Relaxed crystal structures

Ni2Pt2Cd (I4/mmm), relaxed in r2SCAN:
{"group": "I4/mmm", "cell": {"a": 2.858, "c": 17.292}, "sites": [["Cd", "2a", 0, 0, 0], ["Pt", "4e", 0, 0, 0.3811], ["Ni", "4e", 0, 0, 0.2118]]}

Hf5Ni8Ir2Pt5 (P4/mmm), relaxed in r2SCAN:
{"group": "P4/mmm", "cell": {"a": 3.892, "c": 18.768}, "sites": [["Ir", "2f", 0, 0.5, 0], ["Hf", "2g", 0, 0, 0.1034], ["Pt", "2h", 0.5, 0.5, 0.1086], ["Ni", "4i", 0, 0.5, 0.2058], ["Hf", "2g", 0, 0, 0.3019], ["Pt", "2h", 0.5, 0.5, 0.3038], ["Ni", "4i", 0, 0.5, 0.4018], ["Hf", "1b", 0, 0, 0.5], ["Pt", "1d", 0.5, 0.5, 0.5]]}

Ta6Ni7Ir2Pt5 (C2/m), relaxed in r2SCAN:
{"group": "C2/m", "cell": {"a": 8.66, "b": 3.677, "c": 17.799, "beta": 90.92}, "sites": [["Pt", "2a", 0, 0, 0], ["Ni", "4i", 0.2992, 0, 0.0457], ["Ta", "4i", 0.6176, 0, 0.0952], ["Pt", "4i", 0.9087, 0, 0.1481], ["Ni", "4i", 0.2022, 0, 0.1961], ["Ta", "4i", 0.5062, 0, 0.2524], ["Pt", "4i", 0.7991, 0, 0.2994], ["Ni", "4i", 0.0919, 0, 0.3541], ["Ta", "4i", 0.3953, 0, 0.4077], ["Ir", "4i", 0.6932, 0, 0.4497], ["Ni", "2c", 0, 0, 0.5]]}

Ta3Ni4IrPt2 (Pmmn), relaxed in r2SCAN:
{"group": "Pmmn", "origin": 2, "cell": {"a": 13.73, "b": 4.391, "c": 4.617}, "sites": [["Ta", "2a", 0.25, 0.25, 0.0923], ["Ni", "4f", 0.3452, 0.25, 0.5959], ["Pt", "4f", 0.4469, 0.25, 0.081], ["Ta", "4f", 0.5645, 0.25, 0.5884], ["Ni", "4f", 0.6558, 0.25, 0.092], ["Ir", "2b", 0.25, 0.75, 0.4315]]}

Ta3Ni4IrPt2 (C2/m), relaxed in r2SCAN:
{"group": "C2/m", "cell": {"a": 8.623, "b": 3.646, "c": 8.859, "beta": 91.37}, "sites": [["Ir", "2a", 0, 0, 0], ["Ni", "4i", 0.2975, 0, 0.0895], ["Ta", "4i", 0.6117, 0, 0.1866], ["Pt", "4i", 0.9018, 0, 0.2967], ["Ni", "4i", 0.2004, 0, 0.4063], ["Ta", "2d", 0.5, 0, 0.5]]}

Nb3Ni4IrPt2 (C2/m), relaxed in r2SCAN:
{"group": "C2/m", "cell": {"a": 8.598, "b": 3.699, "c": 8.775, "beta": 90.79}, "sites": [["Ir", "2a", 0, 0, 0], ["Ni", "4i", 0.2972, 0, 0.0903], ["Nb", "4i", 0.6096, 0, 0.1868], ["Pt", "4i", 0.8995, 0, 0.2979], ["Ni", "4i", 0.2012, 0, 0.4068], ["Nb", "2d", 0.5, 0, 0.5]]}

Ta6Ni7Ir2Pt5 (Cm), relaxed in r2SCAN:
{"group": "Cm", "cell": {"a": 8.712, "b": 3.629, "c": 17.944, "beta": 92.03}, "sites": [["Ir", "2a", 0, 0, 0], ["Ni", "2a", 0.2977, 0, 0.0438], ["Ta", "2a", 0.6135, 0, 0.0921], ["Pt", "2a", 0.9037, 0, 0.1458], ["Ni", "2a", 0.2025, 0, 0.2001], ["Ta", "2a", 0.5027, 0, 0.2465], ["Ni", "2a", 0.803, 0, 0.293], ["Pt", "2a", 0.1016, 0, 0.347], ["Ta", "2a", 0.3914, 0, 0.4008], ["Ni", "2a", 0.7076, 0, 0.4496], ["Ir", "2a", 0.0065, 0, 0.4929], ["Ni", "2a", 0.3034, 0, 0.5363], ["Ta", "2a", 0.6141, 0, 0.5867], ["Pt", "2a", 0.9066, 0, 0.6374], ["Pt", "2a", 0.2018, 0, 0.7033], ["Ta", "2a", 0.4965, 0, 0.7495], ["Ni", "2a", 0.7991, 0, 0.805], ["Pt", "2a", 0.0926, 0, 0.8541], ["Ta", "2a", 0.3856, 0, 0.9072], ["Ni", "2a", 0.7011, 0, 0.9559]]}
